Relaxed structures: Pmn21 AgCd2GaS4(010) on R-3m KErS2(0001)

1 cell of AgCd2GaS4(010) on 4 of KErS2(0001), with [001] along [1-100]; the film is strained by +4.3% and −2.2% in the plane and −0.7% along its normal. The learned potential PET-MAD placed the film on the substrate, for up to three pairs of terminations. DFT then relaxed up to 6 Å on each side of the interface, with the rest of the substrate held and the rest of the film rigid, and the same atoms of each slab alone.

The interface (8 Ag, 16 Cd, 12 Er, 8 Ga, 12 K and 56 S atoms), relaxed in r2SCAN+rVV10:
112
Lattice="-5.9693 -3.4464 0 3.9795 -6.8928 0 0 0 64" pbc="T T F"
K -0.023 -6.907 7.532
K -2.013 -3.461 7.532
S -1.989 -8.04 9.422
S 1.986 -8.043 9.39
S -3.979 -4.593 9.422
S -0.004 -4.596 9.39
Er -2.009 -5.755 10.925
Er 2.003 -5.739 10.887
Er -3.999 -2.308 10.925
Er 0.013 -2.292 10.887
S 0.013 -6.884 12.413
S 3.966 -6.9 12.415
S 1.976 -3.453 12.415
S -1.977 -3.437 12.413
K -1.99 -8.041 14.552
K -3.98 -4.595 14.552
K 0 -4.595 14.552
K -1.99 -1.149 14.552
S -1.99 -5.744 16.716
S 1.99 -5.744 16.716
S -3.98 -2.298 16.716
S 0 -2.298 16.716
Er 0 -6.893 18.185
Er -1.99 -3.446 18.185
Er 1.99 -3.446 18.185
Er 0 0 18.185
S -1.99 -8.041 19.653
S -3.98 -4.595 19.653
S 0 -4.595 19.653
S -1.99 -1.149 19.653
K -1.99 -5.744 21.817
K 1.99 -5.744 21.817
K -3.98 -2.298 21.817
K 0 -2.298 21.817
S -3.969 -6.888 23.982
S -0.006 -6.897 23.991
S -5.959 -3.442 23.982
S -1.993 -3.449 23.989
Er -2.005 -8.052 25.477
Er -3.993 -4.604 25.474
Er 0.02 -4.585 25.456
Er -1.969 -1.138 25.456
S -1.996 -5.74 26.928
S 1.998 -5.74 26.911
S -3.978 -2.308 26.928
S 0.009 -2.293 26.922
K 0.011 -6.889 28.792
K -1.951 -3.427 28.839
S 1.904 -7.968 31.265
S 0.03 -4.723 31.267
Cd -1.969 -10.301 31.79
Cd -3.925 -6.914 31.794
S -1.625 -7.845 32.125
Ga 0.401 -6.673 32.344
Ag -1.616 -3.241 32.538
S -3.863 -4.541 32.617
Ag -2.623 -8.42 34.452
S 1.12 -6.26 34.479
Ga -4.519 -4.92 34.795
S -0.542 -2.625 34.81
S -2.874 -6.173 35.751
Cd -0.61 -4.959 35.794
S -4.782 -2.869 35.751
Cd -2.599 -1.517 35.791
S 2.085 -7.869 38.172
Cd -3.587 -6.686 38.159
S 0.213 -4.623 38.174
Cd -5.583 -3.232 38.159
S -1.561 -7.808 39.186
Ga 0.437 -6.659 39.183
Ag -1.623 -3.253 39.329
S -3.848 -4.529 39.469
S 1.124 -6.253 41.319
Ag -2.615 -8.43 41.463
Ga -4.534 -4.938 41.605
S -0.566 -2.638 41.608
S -2.889 -6.151 42.617
Cd -0.609 -4.955 42.634
S -4.76 -2.906 42.619
Cd -2.594 -1.516 42.629
S 2.085 -7.869 45.024
Cd -3.587 -6.686 45.011
S 0.213 -4.623 45.026
Cd -5.583 -3.232 45.011
S -1.561 -7.808 46.038
Ga 0.437 -6.659 46.035
Ag -1.623 -3.253 46.181
S -3.848 -4.529 46.321
S 1.124 -6.253 48.17
Ag -2.615 -8.43 48.315
Ga -4.534 -4.938 48.456
S -0.566 -2.638 48.46
S -2.889 -6.151 49.468
Cd -0.609 -4.955 49.486
S -4.76 -2.906 49.471
Cd -2.594 -1.516 49.481
S 2.085 -7.869 51.876
Cd -3.587 -6.686 51.863
S 0.213 -4.623 51.877
Cd -5.583 -3.232 51.863
S -1.551 -7.804 52.855
Ga 0.44 -6.656 52.851
Ag -1.642 -3.262 53.136
S -3.873 -4.548 53.187
S 1.123 -6.259 54.992
Ag -2.584 -8.406 55.197
Ga -4.549 -4.942 55.395
S -0.618 -2.669 55.444
Cd -1.011 -5.128 55.688
Cd -2.942 -1.778 55.687
S -3.034 -6.23 56.432
S -4.902 -2.986 56.433

The strained slab of Pmn21 AgCd2GaS4(010) alone (8 Ag, 16 Cd, 8 Ga and 32 S atoms), relaxed in r2SCAN+rVV10:
64
Lattice="-5.9693 -3.4464 0 3.9795 -6.8928 0 0 0 38.4" pbc="T T F"
S 2.01 -7.923 6.586
S 0.133 -4.67 6.586
Cd -1.94 -10.279 7.358
Cd -3.884 -6.91 7.359
S -1.557 -7.812 7.547
Ga 0.478 -6.639 7.611
Ag -1.53 -3.204 7.827
S -3.785 -4.503 8.06
S 1.164 -6.243 9.807
Ag -2.585 -8.407 9.855
Ga -4.469 -4.9 10.211
S -0.493 -2.606 10.182
Cd -0.548 -4.951 11.143
Cd -2.553 -1.481 11.141
S -2.824 -6.157 11.157
S -4.736 -2.847 11.158
S 2.105 -7.869 13.549
Cd -3.567 -6.686 13.536
Cd -5.563 -3.232 13.536
S 0.233 -4.623 13.551
S -1.542 -7.808 14.563
Ga 0.456 -6.659 14.56
Ag -1.603 -3.253 14.706
S -3.828 -4.529 14.846
S 1.144 -6.253 16.696
Ag -2.595 -8.43 16.84
Ga -4.515 -4.938 16.982
S -0.546 -2.638 16.985
S -2.87 -6.151 17.994
Cd -0.589 -4.955 18.011
S -4.74 -2.906 17.996
Cd -2.574 -1.516 18.006
S 2.105 -7.869 20.401
Cd -3.567 -6.686 20.388
S 0.233 -4.623 20.403
Cd -5.563 -3.232 20.388
S -1.542 -7.808 21.415
Ga 0.456 -6.659 21.412
Ag -1.603 -3.253 21.558
S -3.828 -4.529 21.698
S 1.144 -6.253 23.548
Ag -2.595 -8.43 23.692
Ga -4.515 -4.938 23.833
S -0.546 -2.638 23.837
S -2.87 -6.151 24.845
S -4.74 -2.906 24.848
Cd -0.589 -4.955 24.863
Cd -2.574 -1.516 24.858
Cd -3.567 -6.686 27.24
Cd -5.563 -3.232 27.24
S 2.105 -7.869 27.253
S 0.233 -4.623 27.255
S -1.532 -7.804 28.232
Ga 0.46 -6.656 28.228
Ag -1.622 -3.262 28.513
S -3.854 -4.548 28.564
S 1.143 -6.259 30.369
Ag -2.565 -8.406 30.574
Ga -4.53 -4.942 30.772
S -0.599 -2.669 30.821
Cd -0.992 -5.128 31.065
Cd -2.923 -1.778 31.064
S -3.014 -6.23 31.809
S -4.883 -2.986 31.81
